Relaxed surfaces of K2P24Ru18Ca9Ni6 (Cmm2)

Miller indices refer to the conventional cell with roughly a = 5.7 Å, b = 17.1 Å, c = 20.6 Å. A slab's termination, or an adsorbate's site, needn't be the most stable one. Unless it was free, the lattice is the bulk crystal's, which may come from another functional.

A (132) slab (27 Ca, 6 K, 18 Ni, 72 P and 54 Ru atoms), relaxed in r2SCAN with the first 59 atoms held:
177
Lattice="12.0656 0 0 -4.0231 22.1561 0 0 0 26.214" pbc="T T F"
P 0.002 13.75 11.533
P 8.044 13.738 11.527
P 4.021 13.751 11.531
P 2.012 8.423 11.615
P 6.034 8.424 11.615
P 10.055 8.423 11.615
P 0.001 3.384 11.809
P 4.023 3.385 11.81
P 8.045 3.383 11.81
Ru -2.013 14.78 11.934
Ru 2.012 14.796 11.94
Ru 6.036 14.781 11.933
Ru 0.001 9.519 12.042
Ru 4.023 9.519 12.041
Ru 8.045 9.519 12.042
P -2.011 20.479 11.996
P 2.009 20.466 11.988
P 6.036 20.464 11.993
Ni 2.012 4.406 12.207
Ni 6.034 4.406 12.208
Ni 10.056 4.405 12.207
Ru 0.001 21.517 12.398
Ru 4.022 21.504 12.395
Ru 8.043 21.515 12.402
Ca -2.007 11.811 12.938
Ca 2.008 11.813 12.932
Ca 6.034 11.807 12.933
Ca 0.001 6.498 13.023
Ca 4.023 6.499 13.023
Ca 8.045 6.498 13.023
K -0.127 17.831 12.985
K 4.15 17.738 13.223
Ca 2.012 1.59 13.269
Ca 6.036 1.586 13.269
Ca 10.055 1.587 13.266
Ru 4.022 14.049 13.809
Ru 0.001 14.066 13.814
Ru 8.046 14.051 13.805
Ru 2.012 8.789 13.915
Ru 6.034 8.789 13.916
Ru 10.056 8.789 13.915
Ni 0.001 3.676 14.081
Ni 4.024 3.676 14.082
Ni 8.045 3.675 14.081
P -2.014 15.109 14.216
P 2.015 15.107 14.223
P 6.034 15.091 14.213
P 0.001 9.852 14.33
P 4.023 9.852 14.329
P 8.045 9.852 14.33
Ru -2.012 20.786 14.274
Ru 2.012 20.774 14.269
Ru 6.035 20.786 14.273
P 2.012 4.702 14.481
P 6.035 4.702 14.482
P 10.056 4.702 14.481
P 0.001 21.838 14.683
P 4.022 21.838 14.683
P 8.044 21.846 14.687
P 0.003 15.211 7.783
P 4.024 15.213 7.792
P 8.039 15.208 7.792
P 2.011 10.042 7.872
P 6.031 10.071 7.861
P 10.059 10.064 7.865
P 0.001 5.091 8.125
P 4.023 5.094 8.126
P 8.045 5.092 8.125
Ru -2.017 16.156 8.228
Ru 2.018 16.165 8.235
Ru 6.032 16.175 8.242
P 6.033 21.931 8.248
P -2.013 22.037 8.233
P 2.011 22.064 8.221
Ru 0.005 10.939 8.358
Ru 4.017 10.938 8.358
Ru 8.046 10.938 8.357
Ru -0.015 0.679 8.692
Ru 4.018 0.711 8.697
Ru 8.064 0.687 8.691
Ni 2.012 5.703 8.753
Ni 6.034 5.703 8.752
Ni 10.055 5.703 8.753
Ca -2.011 13.28 8.934
Ca 2.013 13.286 8.941
Ca 6.031 13.277 8.934
Ca 0.001 7.968 9.009
Ca 4.024 7.97 9.008
Ca 8.044 7.972 9.008
K 3.792 19.28 9.167
Ca 2.009 3.01 9.284
Ca 6.035 3.01 9.286
Ca 10.057 3.009 9.288
K 8.214 19.241 9.379
Ru 0.001 15.495 10.051
Ru 4.024 15.511 10.062
Ru 8.041 15.498 10.059
Ru 2.011 10.267 10.192
Ru 6.031 10.266 10.185
Ru 10.059 10.266 10.187
Ni 0.001 5.204 10.388
Ni 4.023 5.205 10.388
Ni 8.045 5.205 10.387
P -2.011 16.547 10.447
Ru 2.012 0.088 10.523
Ru 6.035 0.085 10.518
Ru 10.055 0.063 10.526
P 2.007 16.568 10.456
P 6.036 16.572 10.463
P 0.002 11.34 10.587
P 4.021 11.339 10.585
P 8.045 11.335 10.583
P 2.012 6.18 10.837
P 6.033 6.179 10.838
P 10.056 6.179 10.838
P -0.003 1.149 10.922
P 8.048 1.148 10.921
P 4.024 1.157 10.925
P -0.007 12.261 15.27
P 4.022 12.253 15.27
P 8.055 12.257 15.27
P 8.045 1.907 15.45
P 2.012 6.952 15.364
P 6.035 6.952 15.364
P 10.056 6.951 15.363
P 0.002 1.91 15.453
P 4.024 1.907 15.452
Ru -2.009 13.321 15.667
Ru 2.006 13.287 15.685
Ru 6.04 13.283 15.679
P -2.012 18.986 15.726
P 2.015 18.992 15.734
P 6.034 19.01 15.744
Ru 0.001 8.035 15.763
Ru 4.023 8.035 15.766
Ru 8.045 8.035 15.763
Ni 2.013 2.886 15.893
Ni 6.035 2.884 15.892
Ni 10.055 2.884 15.892
Ru -0.001 20.056 16.139
Ru 4.022 20.07 16.15
Ru 8.048 20.067 16.142
K 7.871 16.298 16.826
Ca 2.013 10.317 16.937
Ca 6.034 10.318 16.937
Ca 10.055 10.313 16.924
Ca 0.002 5.074 16.998
Ca 4.023 5.074 16.999
Ca 8.045 5.073 16.997
K 0.26 16.246 17.042
Ca 2.015 0.132 17.294
Ca 6.033 0.129 17.295
Ca 10.057 0.131 17.297
Ni 0.001 2.391 17.537
Ni 4.024 2.389 17.537
Ni 8.046 2.391 17.535
Ru -0.033 12.642 17.5
Ru 4.027 12.612 17.493
Ru 8.077 12.65 17.5
Ru 2.009 7.401 17.599
Ru 6.038 7.4 17.599
Ru 10.055 7.399 17.598
P 2.004 13.368 18.003
P 6.044 13.396 17.989
P -2.01 13.58 17.954
Ru -2.008 19.365 17.955
Ru 2.003 19.379 17.962
Ru 6.041 19.386 17.97
P 6.035 3.011 18.149
P 10.056 3.016 18.149
P -0.003 8.29 18.082
P 4.024 8.276 18.085
P 8.048 8.295 18.081
P 2.013 3.011 18.15
P -0.003 20.321 18.406
P 4.02 20.317 18.416
P 8.052 20.318 18.407

A (130) slab (27 Ca, 6 K, 18 Ni, 72 P and 54 Ru atoms), relaxed in r2SCAN with the first 88 atoms held:
177
Lattice="12.0656 0 0 0 20.6444 0 0 0 27.4992" pbc="T T F"
K 7.917 0.01 11.675
Ru 2.014 3.231 11.803
Ru 6.032 3.231 11.804
Ru 10.056 3.218 11.803
P 0.001 4.36 11.803
P 4.023 4.368 11.803
P 8.045 4.36 11.803
P 0.001 6.765 11.803
P 4.023 6.767 11.803
P 8.045 6.765 11.804
Ni 2.012 7.863 11.802
Ni 6.034 7.863 11.804
Ni 10.056 7.861 11.803
Ca 0.001 10.108 11.803
Ca 4.023 10.109 11.803
Ca 8.045 10.108 11.803
Ru 2.012 12.567 11.803
Ru 6.034 12.567 11.803
Ru 10.056 12.566 11.803
P 0.001 13.708 11.803
P 4.023 13.707 11.803
P 8.045 13.708 11.803
P 0 16.324 11.802
P 4.023 16.311 11.803
P 8.046 16.324 11.805
Ru 2.014 17.43 11.802
Ru 6.032 17.43 11.804
Ru 10.056 17.447 11.803
K 0.129 0.01 11.931
P 2.012 2.117 13.814
P 6.032 2.103 13.812
P 10.059 2.103 13.817
Ru 0.001 3.231 13.816
Ru 4.024 3.231 13.812
Ru 8.045 3.218 13.814
Ca 2.012 5.624 13.814
Ca 6.036 5.62 13.816
Ca 10.055 5.62 13.813
Ni 0.001 7.863 13.814
Ni 4.024 7.863 13.814
Ni 8.045 7.861 13.814
P 2.012 8.964 13.814
P 6.035 8.964 13.815
P 10.056 8.964 13.814
P 2.012 11.391 13.814
P 6.034 11.39 13.814
P 10.056 11.39 13.814
Ru 0.001 12.567 13.814
Ru 4.024 12.567 13.814
Ru 8.045 12.566 13.814
Ca 2.012 15.023 13.814
Ca 6.038 15.027 13.818
Ca 10.053 15.027 13.811
Ru 0.001 17.43 13.816
Ru 4.024 17.43 13.812
Ru 8.045 17.447 13.814
P 2.012 18.546 13.814
P 6.031 18.565 13.811
P 10.06 18.565 13.818
K 3.896 0.01 15.697
Ru 2.011 3.231 15.826
Ru 6.035 3.218 15.825
Ru 10.059 3.231 15.825
P 0.002 4.368 15.825
P 4.024 4.36 15.825
P 8.045 4.36 15.825
P 0.002 6.767 15.825
P 4.024 6.765 15.826
P 8.045 6.765 15.825
Ni 2.013 7.863 15.826
Ni 6.035 7.861 15.825
Ni 10.056 7.863 15.824
Ca 0.002 10.109 15.825
Ca 4.023 10.108 15.825
Ca 8.046 10.108 15.825
Ru 2.013 12.567 15.825
Ru 6.035 12.566 15.825
Ru 10.056 12.567 15.825
P 0.002 13.707 15.825
P 4.024 13.708 15.825
P 8.045 13.708 15.825
P 0.002 16.311 15.825
P 4.025 16.324 15.826
P 8.044 16.324 15.824
Ru 2.01 17.43 15.826
Ru 6.035 17.447 15.825
Ru 10.059 17.43 15.824
K 8.173 0.01 15.953
Ca 0.001 10.08 7.722
Ca 4.023 10.082 7.721
Ca 8.045 10.08 7.722
P 0.002 13.712 7.726
P 4.023 13.705 7.725
P 8.045 13.711 7.726
Ru 2.018 3.48 7.812
Ru 6.027 3.483 7.811
Ru 10.056 3.468 7.809
P 4.022 4.581 7.777
P 8.05 4.572 7.769
P 12.061 4.569 7.771
P 0.002 6.873 7.765
P 4.022 6.882 7.764
P 8.045 6.874 7.763
P 4.022 16.06 7.761
P 8.049 16.067 7.755
P 12.063 16.07 7.757
Ru 6.028 17.148 7.806
Ru 2.017 17.152 7.808
Ru 10.056 17.161 7.803
Ru 2.011 12.62 7.863
Ru 6.035 12.619 7.863
Ru 10.056 12.623 7.862
K 4.018 0.001 8.095
Ni 2.011 7.775 8.142
Ni 6.034 7.775 8.141
Ni 10.056 7.771 8.141
P 2.01 2.238 9.69
P 6.035 2.242 9.687
P 10.056 2.226 9.687
Ru -0.001 17.314 9.749
Ru 4.022 17.302 9.75
Ru 8.047 17.308 9.748
P 2.01 18.392 9.677
P 6.035 18.386 9.674
P 10.055 18.402 9.67
Ru -0.001 3.312 9.753
Ru 4.023 3.322 9.753
Ru 8.047 3.315 9.751
Ca 2.006 5.618 9.832
Ca 6.039 5.619 9.831
Ca 10.056 5.612 9.828
Ni 0 7.93 9.797
Ni 4.023 7.933 9.798
Ni 8.046 7.932 9.795
P 2.011 11.425 9.77
P 6.035 11.425 9.771
P 10.056 11.425 9.769
Ru 0.001 12.556 9.791
Ru 4.023 12.555 9.791
Ru 8.046 12.557 9.791
Ca 2.006 14.975 9.767
Ca 6.038 14.974 9.767
Ca 10.058 14.981 9.765
P 2.011 9.023 9.87
P 6.035 9.023 9.87
P 10.056 9.022 9.869
Ni 4.027 8.048 17.526
Ni 8.044 8.037 17.529
Ni -0.001 8.05 17.525
Ru 4.029 12.437 17.723
Ru 8.044 12.446 17.725
Ru 12.063 12.435 17.723
Ru 4.068 3.295 17.787
Ru 8.034 3.266 17.787
Ru 12.023 3.353 17.804
P 6.038 8.974 17.849
P 10.052 8.975 17.848
Ru 12.027 17.348 17.791
Ru 4.065 17.405 17.777
Ru 8.034 17.427 17.776
P 6.041 2.245 17.92
P 2.014 8.977 17.851
P 2.013 11.348 17.867
P 6.04 11.338 17.862
P 10.05 11.34 17.862
P 6.043 18.449 17.905
P 10.05 18.395 17.937
P 10.05 2.298 17.952
Ca 6.013 5.668 17.964
Ca 10.067 5.686 17.975
Ca 2.018 5.784 18.014
Ca 2.018 14.927 18.003
Ca 6.009 15.039 17.951
Ca 10.07 15.025 17.964
P 2.01 17.766 18.442
P 2.01 2.93 18.453
K 0.253 0.03 18.944

A (130) slab (27 Ca, 6 K, 18 Ni, 72 P and 54 Ru atoms), relaxed in r2SCAN with the first 59 atoms held:
177
Lattice="12.0656 0 0 0 20.6444 0 0 0 25.746" pbc="T T F"
K 3.896 0.01 11.802
Ru 2.011 3.231 11.93
Ru 6.035 3.218 11.93
Ru 10.059 3.231 11.929
P 0.002 4.368 11.93
P 4.024 4.36 11.93
P 8.045 4.36 11.93
P 0.002 6.767 11.93
P 4.024 6.765 11.93
P 8.045 6.765 11.929
Ni 2.013 7.863 11.93
Ni 6.035 7.861 11.93
Ni 10.056 7.863 11.929
Ca 0.002 10.109 11.93
Ca 4.023 10.108 11.929
Ca 8.046 10.108 11.93
Ru 2.013 12.567 11.93
Ru 6.035 12.566 11.93
Ru 10.056 12.567 11.929
P 0.002 13.707 11.93
P 4.024 13.708 11.93
P 8.045 13.708 11.929
P 0.002 16.311 11.93
P 4.025 16.324 11.931
P 8.044 16.324 11.928
Ru 2.01 17.43 11.931
Ru 6.035 17.447 11.93
Ru 10.059 17.43 11.929
K 8.173 0.01 12.057
P 2.011 2.103 13.938
P 6.037 2.103 13.943
P 10.057 2.117 13.941
Ru 0.003 3.231 13.938
Ru 4.024 3.218 13.941
Ru 8.045 3.231 13.943
Ca 2.015 5.62 13.942
Ca 6.033 5.62 13.939
Ca 10.057 5.624 13.941
Ni 0.003 7.863 13.941
Ni 4.024 7.861 13.941
Ni 8.045 7.863 13.94
P 2.014 8.964 13.941
P 6.034 8.964 13.94
P 10.057 8.964 13.941
P 2.013 11.39 13.94
P 6.035 11.39 13.941
P 10.057 11.391 13.941
Ru 0.002 12.567 13.941
Ru 4.024 12.566 13.941
Ru 8.046 12.567 13.94
Ca 2.016 15.027 13.944
Ca 6.031 15.027 13.937
Ca 10.057 15.023 13.941
Ru 0.003 17.43 13.938
Ru 4.024 17.447 13.941
Ru 8.045 17.43 13.943
P 10.057 18.546 13.941
P 2.009 18.565 13.937
P 6.038 18.565 13.944
K 7.718 0.004 7.912
Ru 2.006 3.471 7.941
Ru 6.043 3.46 7.945
Ru 10.053 3.454 7.943
P 4.026 4.559 7.882
P 8.045 4.555 7.894
P 12.063 4.561 7.895
P 4.026 6.866 7.892
P 8.046 6.863 7.896
P 12.064 6.869 7.892
Ca 0.002 10.08 7.853
Ca 4.024 10.081 7.854
Ca 8.044 10.083 7.853
P 4.025 13.721 7.854
P 8.047 13.722 7.856
P 12.064 13.72 7.855
P 4.027 16.087 7.873
P 8.045 16.093 7.884
P 12.062 16.086 7.883
Ru 2.007 17.161 7.937
Ru 6.042 17.174 7.941
Ru 10.053 17.181 7.939
Ru 2.012 12.63 7.988
Ru 6.036 12.63 7.989
Ru 10.055 12.627 7.989
K 0.159 0.001 8.268
Ni 2.013 7.767 8.267
Ni 6.036 7.767 8.268
Ni 10.054 7.769 8.268
P 2.017 2.237 9.821
P 6.029 2.212 9.823
P 10.056 2.21 9.821
P 2.017 18.394 9.808
P 6.029 18.424 9.809
P 10.056 18.425 9.809
Ru 4.026 3.311 9.877
Ru 8.045 3.292 9.88
Ru 12.063 3.308 9.879
Ni 0.001 7.929 9.924
Ni 4.023 7.927 9.923
Ni 8.046 7.928 9.923
P 2.013 11.429 9.893
P 6.035 11.428 9.894
P 10.056 11.427 9.894
Ru 0.001 12.561 9.915
Ru 4.024 12.561 9.915
Ru 8.045 12.56 9.916
Ca 2.016 14.98 9.891
Ca 6.035 14.984 9.893
Ca 10.052 14.981 9.894
Ru 4.027 17.318 9.875
Ru 8.045 17.339 9.878
Ru 12.063 17.32 9.878
Ca 2.015 5.616 9.955
Ca 6.034 5.612 9.957
Ca 10.054 5.615 9.958
P 2.013 9.021 9.993
P 6.034 9.021 9.994
P 10.056 9.022 9.994
Ru 1.99 3.255 15.945
P 0.007 4.397 15.927
P 4.011 4.374 15.926
P 8.057 4.381 15.929
P 4.018 6.746 15.879
P 0.005 6.751 15.881
P 8.05 6.75 15.877
Ni 6.035 7.835 15.949
Ca 0.002 10.157 15.908
Ca 4.024 10.16 15.903
Ca 8.047 10.161 15.902
P 0.008 16.256 15.933
P 4.007 16.288 15.931
P 8.059 16.277 15.936
Ru 1.986 17.408 15.942
Ru 6.034 3.308 15.994
Ru 10.081 3.275 15.957
Ni 2.012 7.836 15.952
Ni 10.06 7.835 15.954
Ru 2.01 12.554 15.958
Ru 6.034 12.558 15.957
Ru 10.061 12.557 15.959
P 0.004 13.682 15.999
P 4.019 13.68 15.997
P 8.049 13.679 15.997
Ru 6.033 17.347 15.987
Ru 10.085 17.382 15.954
K 11.928 0.019 16.152
K 4.501 0.022 16.639
Ni 0.003 8.039 17.594
Ni 4.023 8.048 17.585
Ni 8.048 8.051 17.584
Ru 0.017 3.332 17.92
Ru 3.958 3.37 17.917
Ru 8.097 3.392 17.922
P 2.012 8.962 17.945
P 6.034 8.972 17.941
P 10.06 8.962 17.945
Ru 0.003 12.411 17.875
Ru 4.018 12.405 17.871
Ru 8.052 12.403 17.87
Ru 3.96 17.338 17.899
Ru 8.093 17.318 17.903
Ru 0.017 17.368 17.905
P 2.001 2.293 18.049
P 2.008 11.304 17.993
P 6.035 11.317 17.995
P 10.063 11.304 17.993
P 1.999 18.41 18.021
P 10.073 2.363 18.082
Ca 2.028 5.717 18.106
Ca 10.04 5.714 18.112
Ca 2.032 14.999 18.107
Ca 10.033 15.004 18.119
P 10.074 18.336 18.054
Ca 6.04 5.826 18.165
Ca 6.041 14.885 18.179
P 6.028 2.964 18.522
P 6.026 17.732 18.509

A (032) slab (45 Ca, 10 K, 30 Ni, 120 P and 90 Ru atoms), relaxed in r2SCAN with the first 95 atoms held:
295
Lattice="5.6873 0 0 0 70.7144 0 0 0 27.5581" pbc="T T F"
Ru 1.422 7.476 11.591
Ru 4.266 7.476 11.591
Ru 1.42 31.037 11.598
Ru 4.267 31.037 11.598
Ru 1.424 54.608 11.596
Ru 4.264 54.608 11.596
P 2.844 16.149 11.683
P 2.844 39.71 11.691
P 2.844 63.28 11.688
P 2.844 21.831 11.799
P 2.844 45.403 11.799
P 2.844 68.974 11.799
P 2.844 3.684 12.058
P 2.844 27.255 12.057
P 2.844 50.825 12.059
P 2.844 9.141 12.302
P 2.844 32.698 12.305
P 2.844 56.281 12.295
P 0 14.191 12.762
P 0 37.744 12.766
P 0 61.32 12.775
P 0 19.802 12.918
P 0 43.373 12.917
P 0 66.945 12.917
P 0 1.758 13.12
P 0 25.329 13.118
P 0 48.901 13.119
P 0 7.163 13.388
P 0 30.727 13.392
P 0 54.306 13.388
Ru 1.424 15.855 13.467
Ru 4.263 15.855 13.467
Ru 1.422 39.412 13.477
Ru 4.266 39.412 13.477
Ru 1.42 62.999 13.469
Ru 4.268 62.999 13.469
Ca 2.844 18.648 13.559
Ru 1.422 21.488 13.612
Ru 4.266 21.488 13.612
K 2.844 35.83 13.621
Ca 2.844 42.215 13.55
Ru 1.422 45.059 13.612
Ru 4.266 45.059 13.612
Ca 2.844 65.793 13.552
Ru 1.422 68.631 13.613
Ru 4.265 68.631 13.613
Ca 2.844 0.756 13.671
Ca 2.844 24.327 13.671
Ca 2.844 47.898 13.672
Ni 1.422 3.41 13.832
Ni 4.266 3.41 13.832
Ni 1.422 26.98 13.832
Ni 4.266 26.98 13.832
Ni 1.422 50.552 13.834
Ni 4.265 50.552 13.834
K 2.844 59.576 13.937
Ca 2.844 6.058 13.994
Ca 2.844 29.627 13.998
Ca 2.844 53.203 13.998
Ru 1.424 8.839 14.089
Ru 4.264 8.839 14.089
Ru 1.42 32.409 14.087
Ru 4.267 32.409 14.087
Ru 1.422 55.992 14.082
Ru 4.266 55.992 14.082
P 0 17.511 14.182
P 0 41.081 14.179
P 0 64.665 14.174
P 0 23.204 14.29
P 0 46.775 14.29
P 0 70.347 14.29
P 0 5.056 14.548
P 0 28.626 14.55
P 0 52.199 14.549
P 0 10.5 14.796
P 0 34.082 14.786
P 0 57.657 14.792
P 2.844 15.545 15.257
P 2.844 39.122 15.266
P 2.844 62.707 15.253
P 2.844 21.174 15.408
P 2.844 44.747 15.408
P 2.844 68.317 15.409
P 2.844 3.13 15.609
P 2.844 26.702 15.61
P 2.844 50.274 15.61
P 2.844 8.528 15.883
P 2.844 32.107 15.879
P 2.844 55.679 15.878
Ru 1.422 17.213 15.968
Ru 4.266 17.213 15.968
Ru 1.424 40.8 15.96
Ru 4.263 40.8 15.96
Ru 1.42 64.371 15.958
Ru 4.268 64.371 15.958
P 0 59.035 7.626
P 0 11.646 7.912
P 0 35.303 7.868
P 0 17.016 8.071
P 0 40.605 8.076
P 0 64.188 8.078
Ca 2.844 39.514 8.238
Ca 2.844 63.108 8.225
Ca 2.844 15.906 8.27
P 0 22.563 8.267
P 0 46.137 8.268
P 0 69.719 8.266
P 0 4.434 8.511
K 2.844 9.613 8.527
Ru 1.492 13.154 8.55
Ru 4.196 13.154 8.55
P 0 27.996 8.513
Ru 1.494 36.795 8.51
Ru 4.194 36.795 8.51
P 0 51.564 8.521
Ru 1.49 60.409 8.481
Ru 4.197 60.409 8.481
Ca 2.844 21.633 8.568
Ca 2.844 45.211 8.563
Ca 2.844 68.793 8.566
Ru 1.425 18.655 8.755
Ru 4.262 18.655 8.755
K 2.844 33.302 8.819
Ru 1.427 42.242 8.757
Ru 4.26 42.242 8.757
Ru 1.427 65.826 8.754
Ru 4.26 65.826 8.754
Ca 2.844 3.276 8.908
Ca 2.844 26.842 8.907
Ca 2.844 50.407 8.904
P 0 14.819 9.141
P 0 38.432 9.14
P 0 62.025 9.149
Ni 1.206 0.64 9.168
Ni 4.482 0.64 9.168
Ru 1.439 6.048 9.189
Ru 4.248 6.048 9.189
Ni 1.205 24.2 9.169
Ni 4.482 24.2 9.169
Ru 1.44 29.608 9.191
Ru 4.247 29.608 9.191
Ni 1.206 47.772 9.17
Ni 4.482 47.772 9.17
Ru 1.447 53.169 9.192
Ru 4.24 53.169 9.192
P 0 20.414 9.293
P 0 43.998 9.295
P 0 67.582 9.294
P 0 2.404 9.647
P 0 25.964 9.648
P 0 49.534 9.651
P 0 7.729 9.767
P 0 31.281 9.774
P 0 54.835 9.777
P 2.844 12.782 10.337
P 2.844 36.376 10.292
P 2.844 59.951 10.268
P 2.844 18.369 10.462
P 2.844 41.945 10.464
P 2.844 65.523 10.459
P 2.844 0.457 10.56
P 2.844 24.018 10.559
P 2.844 47.59 10.561
P 2.844 5.766 10.915
P 2.844 29.332 10.92
P 2.844 52.895 10.923
K 0 58.025 10.928
Ru 1.414 14.523 10.956
Ru 4.273 14.523 10.956
Ru 1.412 38.097 10.953
Ru 4.276 38.097 10.953
Ru 1.413 61.66 10.955
Ru 4.274 61.66 10.955
Ca 0 17.277 11.054
Ru 1.423 20.098 11.126
Ru 4.264 20.098 11.126
Ca 0 40.851 11.063
Ru 1.423 43.675 11.127
Ru 4.264 43.675 11.127
Ca 0 64.433 11.057
Ru 1.423 67.249 11.127
Ru 4.265 67.249 11.127
Ca 0 22.908 11.297
Ca 0 46.483 11.298
Ca 0 70.058 11.297
Ni 1.471 2.076 11.355
Ni 4.216 2.076 11.355
K 0 11.073 11.422
Ni 1.476 25.641 11.353
Ni 4.211 25.641 11.353
Ni 1.477 49.212 11.355
Ni 4.21 49.212 11.355
Ca 0 4.729 11.491
Ca 0 28.295 11.487
Ca 0 51.867 11.485
Ca 0 20.009 16.049
K 0 13.611 16.128
Ru 1.417 22.845 16.111
Ru 4.27 22.845 16.111
Ca 0 43.588 16.052
Ru 1.418 46.422 16.109
Ru 4.269 46.422 16.109
Ca 0 67.16 16.052
Ru 1.418 69.994 16.11
Ru 4.27 69.994 16.11
Ca 0 2.085 16.159
Ca 0 25.644 16.156
Ca 0 49.223 16.156
Ni 1.465 4.733 16.305
Ni 4.222 4.733 16.305
Ni 1.457 28.294 16.301
Ni 4.23 28.294 16.301
Ni 1.461 51.871 16.301
Ni 4.227 51.871 16.301
Ca 0 7.458 16.369
Ca 0 31.017 16.365
Ca 0 54.601 16.363
Ru 1.421 10.188 16.58
Ru 4.266 10.188 16.58
P 2.844 18.944 16.608
Ru 1.42 33.76 16.586
Ru 4.267 33.76 16.586
P 2.844 42.538 16.594
Ru 1.418 57.326 16.585
Ru 4.269 57.326 16.585
P 2.844 66.098 16.602
K 0 37.389 16.685
P 2.844 1.009 16.779
P 2.844 24.573 16.78
P 2.844 48.151 16.778
P 2.844 6.367 17.077
P 2.844 29.927 17.068
P 2.844 53.506 17.068
P 2.844 11.928 17.218
P 2.844 35.467 17.29
P 2.844 59.043 17.267
P 0 17.024 17.796
P 0 40.645 17.779
P 0 64.194 17.786
P 0 22.569 17.947
P 0 46.151 17.947
P 0 69.723 17.947
P 0 4.366 18.016
P 0 27.909 18.013
P 0 51.494 18.012
Ru 1.437 18.726 18.339
Ru 4.251 18.726 18.339
Ru 1.444 42.331 18.329
Ru 4.244 42.331 18.329
Ru 1.437 65.887 18.334
Ru 4.25 65.887 18.334
P 0 9.828 18.382
P 0 33.331 18.374
P 0 56.929 18.385
Ru 1.429 0.725 18.497
Ru 4.258 0.725 18.497
Ni 1.206 6.146 18.479
Ni 4.481 6.146 18.479
Ru 1.431 24.283 18.5
Ru 4.257 24.283 18.5
Ni 1.209 29.685 18.469
Ni 4.479 29.685 18.469
Ru 1.43 47.866 18.497
Ru 4.257 47.866 18.497
Ni 1.208 53.271 18.469
Ni 4.48 53.271 18.469
Ca 2.844 21.474 18.734
Ca 2.844 45.066 18.748
K 2.844 62.083 18.716
Ca 2.844 68.628 18.737
Ca 2.844 3.534 18.752
Ca 2.844 27.087 18.75
Ca 2.844 50.671 18.752
Ru 1.498 11.497 19.004
Ru 4.189 11.497 19.004
K 2.844 15.051 18.995
P 0 20.332 19.034
P 0 43.927 19.027
Ru 1.499 58.568 19.044
Ru 4.188 58.568 19.044
P 0 67.49 19.033
Ru 1.498 34.946 19.075
Ru 4.189 34.946 19.075
P 0 2.368 19.156
Ca 2.844 8.661 19.203
P 0 25.924 19.159
Ca 2.844 32.162 19.236
P 0 49.507 19.157
Ca 2.844 55.763 19.228
P 0 7.757 19.425
P 0 31.281 19.42
P 0 54.869 19.424
P 0 12.993 19.645
P 0 60.047 19.694
P 0 36.276 19.974
